Relaxed surfaces of CuAuNi2Pd4 (P4/mmm)

Miller indices refer to the conventional cell with roughly a = 5.4 Å, c = 3.8 Å. A slab's termination, or an adsorbate's site, needn't be the most stable one. Unless it was free, the lattice is the bulk crystal's, which may come from another functional.

A (201) slab (5 Au, 5 Cu, 10 Ni and 20 Pd atoms, net moment 15.1 μB), relaxed in r2SCAN:
40
Lattice="5.5213 0 0 0 9.1501 0 0 0 23.1522" pbc="T T F"
Au 2.761 7.575 6.987
Pd 1.336 0.772 7.134
Pd 4.185 0.772 7.134
Cu 0 2.996 7.225
Pd 1.375 5.246 7.2
Pd 4.146 5.246 7.2
Ni 0 7.539 7.241
Ni 2.761 2.988 7.279
Ni 0 1.257 9.32
Ni 2.761 5.838 9.299
Au 2.761 1.256 9.391
Pd 1.331 3.583 9.366
Pd 4.191 3.583 9.366
Cu 0 5.833 9.358
Pd 1.355 8.083 9.363
Pd 4.167 8.083 9.363
Pd 1.346 6.484 11.522
Pd 4.175 6.484 11.522
Pd 1.346 1.822 11.63
Pd 4.175 1.822 11.63
Ni 0 4.153 11.576
Au 2.761 4.153 11.576
Cu 0 8.728 11.576
Ni 2.761 8.728 11.576
Pd 1.355 0.222 13.789
Pd 4.167 0.222 13.789
Cu 0 2.472 13.795
Pd 1.331 4.722 13.786
Pd 4.191 4.722 13.786
Ni 0 7.048 13.832
Au 2.761 7.05 13.761
Ni 2.761 2.468 13.854
Ni 0 0.767 15.911
Cu 0 5.31 15.927
Ni 2.761 5.317 15.873
Pd 1.375 3.059 15.952
Pd 4.146 3.059 15.952
Pd 1.336 7.534 16.018
Pd 4.185 7.534 16.018
Au 2.761 0.731 16.165

A (101) slab (8 Au, 8 Cu, 16 Ni and 32 Pd atoms, net moment 23.8 μB), relaxed in r2SCAN:
64
Lattice="5.5213 0 0 0 13.2354 0 0 0 26.4553" pbc="T T F"
Cu 0 0.089 7.447
Ni 2.761 0.237 7.457
Pd 1.352 2.251 7.9
Pd 4.17 2.251 7.9
Pd 1.358 8.935 8.13
Pd 4.164 8.935 8.13
Au 2.761 4.457 8.42
Au 2.761 11.152 8.42
Ni 0 4.385 8.66
Ni 0 11.008 8.747
Pd 1.324 6.551 9.3
Pd 4.197 6.551 9.3
Pd 1.345 13.192 9.576
Pd 4.176 13.192 9.576
Cu 0 2.125 10.092
Ni 2.761 2.124 10.063
Ni 2.761 8.669 10.221
Cu 0 8.605 10.291
Pd 1.354 4.214 10.883
Pd 4.167 4.214 10.883
Pd 1.355 10.759 10.957
Pd 4.167 10.759 10.957
Ni 0 6.362 11.642
Au 2.761 6.397 11.632
Ni 0 12.875 11.859
Au 2.761 12.878 11.874
Pd 1.344 1.899 12.283
Pd 4.177 1.899 12.283
Pd 1.349 8.553 12.513
Pd 4.173 8.553 12.513
Cu 0 4 13.169
Ni 2.761 4.036 13.152
Ni 2.761 10.627 13.304
Cu 0 10.663 13.286
Pd 1.349 6.11 13.943
Pd 4.173 6.11 13.943
Pd 1.344 12.764 14.172
Pd 4.177 12.764 14.172
Ni 0 1.788 14.596
Au 2.761 1.785 14.582
Ni 0 8.3 14.813
Au 2.761 8.266 14.823
Pd 1.355 3.904 15.498
Pd 4.167 3.904 15.498
Pd 1.354 10.449 15.573
Pd 4.167 10.449 15.573
Ni 2.761 5.994 16.234
Cu 0 6.057 16.164
Cu 0 12.538 16.364
Ni 2.761 12.538 16.393
Pd 1.345 1.47 16.879
Pd 4.176 1.47 16.879
Pd 1.324 8.112 17.155
Pd 4.197 8.112 17.155
Ni 0 3.655 17.708
Ni 0 10.278 17.795
Au 2.761 3.511 18.036
Au 2.761 10.206 18.035
Pd 1.358 5.727 18.325
Pd 4.164 5.727 18.325
Pd 1.352 12.412 18.555
Pd 4.17 12.412 18.555
Ni 2.761 1.19 18.998
Cu 0 1.338 19.009
